Relaxed structures: Fm-3m LiBr(100) on R-3m KPrTe2(0001)

10 cells of LiBr(100) on 8 of KPrTe2(0001), with [011] along [1-100]; the film is strained by +4.1% and −3.8% in the plane and +0.0% along its normal. The learned potential PET-MAD placed the film on the substrate, for up to three pairs of terminations. DFT then relaxed up to 6 Å on each side of the interface, with the rest of the substrate held and the rest of the film rigid, and the same atoms of each slab alone.

The interface (70 Br, 24 K, 70 Li, 24 Pr and 48 Te atoms), relaxed in r2SCAN+rVV10:
236
Lattice="-6.9392 -4.0064 0 9.2523 -16.0254 0 0 0 57.6" pbc="T T F"
K 4.602 -16.042 7.292
K 2.289 -12.036 7.292
K -0.024 -8.029 7.292
K -2.337 -4.023 7.292
Te 2.293 -17.375 9.232
Te -0.021 -13.369 9.232
Te 4.646 -13.345 9.205
Te -2.334 -9.363 9.232
Te 2.333 -9.339 9.205
Te -4.647 -5.356 9.232
Te 0.02 -5.332 9.205
Te -2.293 -1.326 9.205
Pr 2.292 -14.704 11.031
Pr 6.957 -14.684 11.022
Pr -0.021 -10.697 11.031
Pr 4.644 -10.678 11.022
Pr -2.334 -6.691 11.031
Pr 2.331 -6.671 11.022
Pr -4.647 -2.685 11.031
Pr 0.018 -2.665 11.022
Te 4.626 -16.025 12.826
Te 2.313 -12.019 12.826
Te 6.939 -12.019 12.826
Te 0 -8.013 12.826
Te 4.626 -8.013 12.826
Te -2.313 -4.006 12.826
Te 2.313 -4.006 12.826
Te 0 0 12.826
K 2.313 -17.361 15.101
K 0 -13.355 15.101
K 4.626 -13.354 15.101
K -2.313 -9.348 15.101
K 2.313 -9.348 15.101
K -4.626 -5.342 15.101
K 0 -5.342 15.101
K -2.313 -1.336 15.101
Te 2.313 -14.69 17.377
Te 6.939 -14.69 17.377
Te 0 -10.684 17.377
Te 4.626 -10.684 17.377
Te -2.313 -6.677 17.377
Te 2.313 -6.677 17.377
Te -4.626 -2.671 17.377
Te 0 -2.671 17.377
Pr 4.626 -16.025 19.162
Pr 2.313 -12.019 19.162
Pr 6.939 -12.019 19.162
Pr 0 -8.013 19.162
Pr 4.626 -8.013 19.162
Pr -2.313 -4.006 19.162
Pr 2.313 -4.006 19.162
Pr 0 0 19.162
Te 2.313 -17.361 20.946
Te 0 -13.355 20.946
Te 4.626 -13.354 20.946
Te -2.313 -9.348 20.946
Te 2.313 -9.348 20.946
Te -4.626 -5.342 20.946
Te 0 -5.342 20.946
Te -2.313 -1.336 20.946
K 2.313 -14.69 23.222
K 6.939 -14.69 23.222
K 0 -10.684 23.222
K 4.626 -10.684 23.222
K -2.313 -6.677 23.222
K 2.313 -6.677 23.222
K -4.626 -2.671 23.222
K 0 -2.671 23.222
Te 4.626 -16.025 25.498
Te 2.313 -12.019 25.498
Te 6.939 -12.019 25.498
Te 0 -8.013 25.498
Te 4.626 -8.013 25.498
Te -2.313 -4.006 25.498
Te 2.313 -4.006 25.498
Te 0 0 25.498
Pr 2.296 -17.367 27.265
Pr -0.015 -13.358 27.271
Pr 4.648 -13.339 27.301
Pr -2.324 -9.358 27.271
Pr 2.335 -9.335 27.303
Pr -4.64 -5.354 27.266
Pr 0.024 -5.33 27.301
Pr -2.29 -1.323 27.298
Te 2.28 -14.706 29.068
Te 6.982 -14.663 29.093
Te -0.026 -10.698 29.072
Te 4.671 -10.654 29.102
Te -2.342 -6.697 29.069
Te 2.362 -6.652 29.102
Te -4.663 -2.692 29.064
Te 0.045 -2.647 29.094
K 4.628 -16.034 30.935
K -2.318 -3.997 30.938
K 2.336 -12.017 30.963
K 0.018 -7.994 30.966
Br 2.901 -17.449 33.798
Li 9.004 -16.08 33.782
Br 6.291 -15.502 33.843
Br 1.02 -14.241 33.818
Li 7.147 -12.874 33.796
Br 4.407 -12.31 33.811
Br -0.848 -11.079 33.84
Li 5.269 -9.687 33.78
Br 2.518 -9.137 33.773
Br -2.661 -7.891 33.823
Li 3.412 -6.489 33.779
Br 0.703 -5.926 33.803
Br -4.484 -4.658 33.799
Li 1.592 -3.267 33.793
Br -1.105 -2.69 33.839
Li 5.505 -18.108 34.121
Li 3.595 -14.842 34.154
Li 1.724 -11.665 34.223
Li -0.074 -8.552 34.23
Li -1.89 -5.371 34.165
Li 2.833 -17.504 36.531
Li 6.348 -15.478 36.543
Li 0.962 -14.308 36.542
Li 4.494 -12.277 36.543
Li -0.91 -11.117 36.55
Li 2.638 -9.07 36.545
Li -2.743 -7.906 36.543
Li 0.786 -5.859 36.544
Li -4.571 -4.684 36.533
Li -1.057 -2.651 36.541
Br 8.991 -16.086 36.557
Br 7.13 -12.883 36.559
Br 5.257 -9.692 36.562
Br 3.404 -6.492 36.562
Br 1.577 -3.275 36.559
Br 5.511 -18.096 36.654
Br 3.655 -14.887 36.665
Br 1.799 -11.686 36.691
Br -0.05 -8.488 36.694
Br -1.893 -5.281 36.668
Li 5.504 -18.099 39.323
Br 2.844 -17.498 39.323
Li 8.974 -16.096 39.323
Br 6.314 -15.495 39.323
Li 3.654 -14.894 39.323
Br 0.994 -14.293 39.323
Li 7.123 -12.89 39.323
Br 4.463 -12.29 39.323
Li 1.803 -11.689 39.323
Br -0.857 -11.088 39.323
Li 5.273 -9.685 39.323
Br 2.613 -9.085 39.323
Li -0.047 -8.483 39.323
Br -2.707 -7.883 39.323
Li 3.422 -6.48 39.323
Br 0.762 -5.879 39.323
Li -1.898 -5.278 39.323
Br -4.558 -4.678 39.323
Li 1.572 -3.275 39.323
Br -1.088 -2.674 39.323
Br 5.504 -18.099 42.043
Li 2.844 -17.498 42.043
Br 8.974 -16.096 42.043
Li 6.314 -15.495 42.043
Br 3.654 -14.894 42.043
Li 0.994 -14.293 42.043
Br 7.123 -12.89 42.043
Li 4.463 -12.29 42.043
Br 1.803 -11.689 42.043
Li -0.857 -11.088 42.043
Br 5.273 -9.685 42.043
Li 2.613 -9.085 42.043
Br -0.047 -8.483 42.043
Li -2.707 -7.883 42.043
Br 3.422 -6.48 42.043
Li 0.762 -5.879 42.043
Br -1.898 -5.278 42.043
Li -4.558 -4.678 42.043
Br 1.572 -3.275 42.043
Li -1.088 -2.674 42.043
Li 5.504 -18.099 44.764
Br 2.844 -17.498 44.764
Li 8.974 -16.096 44.764
Br 6.314 -15.495 44.764
Li 3.654 -14.894 44.764
Br 0.994 -14.293 44.764
Li 7.123 -12.89 44.764
Br 4.463 -12.29 44.764
Li 1.803 -11.689 44.764
Br -0.857 -11.088 44.764
Li 5.273 -9.685 44.764
Br 2.613 -9.085 44.764
Li -0.047 -8.483 44.764
Br -2.707 -7.883 44.764
Li 3.422 -6.48 44.764
Br 0.762 -5.879 44.764
Li -1.898 -5.278 44.764
Br -4.558 -4.678 44.764
Li 1.572 -3.275 44.764
Br -1.088 -2.674 44.764
Br 5.506 -18.1 47.441
Br 8.976 -16.097 47.441
Br 3.656 -14.895 47.441
Br 7.125 -12.892 47.441
Br 1.805 -11.69 47.441
Br 5.275 -9.687 47.441
Br -0.045 -8.485 47.441
Br 3.424 -6.482 47.441
Br -1.896 -5.28 47.441
Br 1.574 -3.277 47.441
Li 2.86 -17.489 47.521
Li 6.33 -15.486 47.521
Li 1.01 -14.284 47.521
Li 4.479 -12.281 47.521
Li -0.841 -11.079 47.521
Li 2.629 -9.076 47.521
Li -2.691 -7.874 47.521
Li 0.778 -5.871 47.521
Li -4.542 -4.669 47.521
Li -1.072 -2.666 47.521
Li 5.508 -18.098 49.999
Li 8.978 -16.095 49.999
Li 3.658 -14.893 49.999
Li 7.127 -12.89 49.999
Li 1.807 -11.688 49.999
Li 5.277 -9.684 49.999
Li -0.043 -8.483 49.999
Li 3.426 -6.479 49.999
Li -1.894 -5.278 49.999
Li 1.576 -3.274 49.999
Br 2.845 -17.501 50.231
Br 6.315 -15.498 50.231
Br 0.995 -14.296 50.231
Br 4.465 -12.293 50.231
Br -0.856 -11.091 50.231
Br 2.614 -9.088 50.231
Br -2.706 -7.886 50.231
Br 0.764 -5.883 50.231
Br -4.556 -4.681 50.231
Br -1.087 -2.678 50.231

The strained slab of Fm-3m LiBr(100) alone (70 Br and 70 Li atoms), relaxed in r2SCAN+rVV10:
140
Lattice="-6.9392 -4.0064 0 9.2523 -16.0254 0 0 0 30.24" pbc="T T F"
Br 2.861 -17.488 6.93
Br 6.329 -15.482 6.929
Br 1.017 -14.281 6.932
Br 4.481 -12.274 6.931
Br -0.84 -11.072 6.931
Br 2.631 -9.079 6.931
Br -2.683 -7.874 6.932
Br 0.778 -5.865 6.931
Br -4.541 -4.661 6.93
Br -1.065 -2.667 6.929
Li 5.521 -18.086 7.165
Li 8.988 -16.084 7.167
Li 3.665 -14.867 7.165
Li 7.146 -12.885 7.173
Li 1.816 -11.668 7.168
Li 5.304 -9.671 7.175
Li -0.009 -8.469 7.169
Li 3.435 -6.465 7.174
Li -1.879 -5.283 7.165
Li 1.595 -3.25 7.173
Li 2.863 -17.484 9.63
Li 6.331 -15.482 9.627
Li 1.015 -14.278 9.637
Li 4.484 -12.276 9.628
Li -0.84 -11.07 9.633
Li 2.63 -9.071 9.636
Li -2.687 -7.863 9.635
Li 0.781 -5.859 9.631
Li -4.541 -4.659 9.631
Li -1.072 -2.659 9.623
Br 5.521 -18.086 9.722
Br 8.99 -16.083 9.724
Br 3.672 -14.881 9.724
Br 7.14 -12.877 9.724
Br 1.821 -11.675 9.726
Br 5.29 -9.672 9.724
Br -0.031 -8.469 9.726
Br 3.44 -6.468 9.724
Br -1.881 -5.263 9.724
Br 1.589 -3.262 9.724
Li 5.52 -18.084 12.403
Br 2.86 -17.484 12.403
Li 8.989 -16.081 12.403
Br 6.329 -15.48 12.403
Li 3.669 -14.88 12.403
Br 1.009 -14.279 12.403
Li 7.139 -12.876 12.403
Br 4.479 -12.275 12.403
Li 1.819 -11.674 12.403
Br -0.841 -11.073 12.403
Li 5.288 -9.671 12.403
Br 2.628 -9.07 12.403
Li -0.032 -8.469 12.403
Br -2.692 -7.868 12.403
Li 3.438 -6.466 12.403
Br 0.778 -5.865 12.403
Li -1.882 -5.264 12.403
Br -4.542 -4.663 12.403
Li 1.588 -3.261 12.403
Br -1.073 -2.66 12.403
Br 5.52 -18.084 15.124
Li 2.86 -17.484 15.124
Br 8.989 -16.081 15.124
Li 6.329 -15.48 15.124
Br 3.669 -14.88 15.124
Li 1.009 -14.279 15.124
Br 7.139 -12.876 15.124
Li 4.479 -12.275 15.124
Br 1.819 -11.674 15.124
Li -0.841 -11.073 15.124
Br 5.288 -9.671 15.124
Li 2.628 -9.07 15.124
Br -0.032 -8.469 15.124
Li -2.692 -7.868 15.124
Br 3.438 -6.466 15.124
Li 0.778 -5.865 15.124
Br -1.882 -5.264 15.124
Li -4.542 -4.663 15.124
Br 1.588 -3.261 15.124
Li -1.073 -2.66 15.124
Li 5.52 -18.084 17.844
Br 2.86 -17.484 17.844
Li 8.989 -16.081 17.844
Br 6.329 -15.48 17.844
Li 3.669 -14.88 17.844
Br 1.009 -14.279 17.844
Li 7.139 -12.876 17.844
Br 4.479 -12.275 17.844
Li 1.819 -11.674 17.844
Br -0.841 -11.073 17.844
Li 5.288 -9.671 17.844
Br 2.628 -9.07 17.844
Li -0.032 -8.469 17.844
Br -2.692 -7.868 17.844
Li 3.438 -6.466 17.844
Br 0.778 -5.865 17.844
Li -1.882 -5.264 17.844
Br -4.542 -4.663 17.844
Li 1.588 -3.261 17.844
Br -1.073 -2.66 17.844
Br 5.522 -18.086 20.521
Br 8.991 -16.083 20.521
Br 3.671 -14.881 20.521
Br 7.141 -12.878 20.521
Br 1.821 -11.676 20.521
Br 5.291 -9.673 20.521
Br -0.03 -8.471 20.521
Br 3.44 -6.468 20.521
Br -1.88 -5.266 20.521
Br 1.59 -3.262 20.521
Li 2.876 -17.475 20.601
Li 6.346 -15.472 20.601
Li 1.025 -14.27 20.601
Li 4.495 -12.267 20.601
Li -0.825 -11.065 20.601
Li 2.645 -9.062 20.601
Li -2.675 -7.86 20.601
Li 0.794 -5.856 20.601
Li -4.526 -4.655 20.601
Li -1.056 -2.651 20.601
Li 5.524 -18.084 23.079
Li 8.993 -16.081 23.079
Li 3.673 -14.879 23.079
Li 7.143 -12.875 23.079
Li 1.823 -11.674 23.079
Li 5.292 -9.67 23.079
Li -0.028 -8.468 23.079
Li 3.442 -6.465 23.079
Li -1.878 -5.263 23.079
Li 1.592 -3.26 23.079
Br 2.861 -17.487 23.311
Br 6.331 -15.484 23.311
Br 1.011 -14.282 23.311
Br 4.48 -12.279 23.311
Br -0.84 -11.077 23.311
Br 2.63 -9.073 23.311
Br -2.69 -7.872 23.311
Br 0.779 -5.868 23.311
Br -4.541 -4.667 23.311
Br -1.071 -2.663 23.311
